Relaxed surfaces of SrTa2Os2 (I4/mmm)

Miller indices refer to the conventional cell with roughly a = 4.4 Å, c = 10.7 Å. A slab's termination, or an adsorbate's site, needn't be the most stable one. Unless it was free, the lattice is the bulk crystal's, which may come from another functional.

A (001) slab (12 Os, 6 Sr and 12 Ta atoms), relaxed in r2SCAN:
30
Lattice="4.3771 0 0 0 8.7541 0 0 0 31.9947" pbc="T T F"
Sr 0 0.002 7.695
Os 2.189 2.137 9.146
Os 2.189 6.614 9.14
Ta 2.189 4.375 10.431
Ta 0 2.179 10.478
Ta 0 6.571 10.47
Ta 2.189 8.751 10.496
Os 0 4.378 11.878
Os 0 8.749 11.941
Sr 2.189 2.2 13.235
Sr 2.189 6.552 13.235
Os 0 0.002 14.572
Os 0 4.376 14.572
Ta 2.189 0.001 16.001
Ta 0 2.19 16
Ta 2.189 4.376 15.995
Ta 0 6.565 15.994
Os 2.189 2.19 17.422
Os 2.189 6.564 17.422
Sr 0 0.013 18.759
Sr 0 4.366 18.76
Os 2.189 2.188 20.116
Os 2.189 6.571 20.053
Ta 2.189 4.387 21.517
Ta 0 6.569 21.499
Ta 2.189 8.749 21.524
Ta 0 2.19 21.563
Os 0 4.429 22.849
Os 0 8.706 22.854
Sr 2.189 6.563 24.299

A (001) slab (6 Os, 3 Sr and 6 Ta atoms), relaxed in r2SCAN with the first 5 atoms held:
15
Lattice="4.3771 0 0 0 4.3771 0 0 0 30.6544" pbc="T T F"
Sr 2.189 2.189 13.232
Os 0 0 14.572
Ta 2.189 0 15.997
Ta 0 2.189 15.997
Os 2.189 2.189 17.423
Sr 0 0 7.66
Os 2.189 2.189 9.116
Ta 2.189 0 10.468
Ta 0 2.189 10.468
Os 0 0 11.898
Sr 0 0 18.773
Os 2.189 2.189 20.084
Ta 2.189 0 21.534
Ta 0 2.189 21.534
Os 0 0 22.834
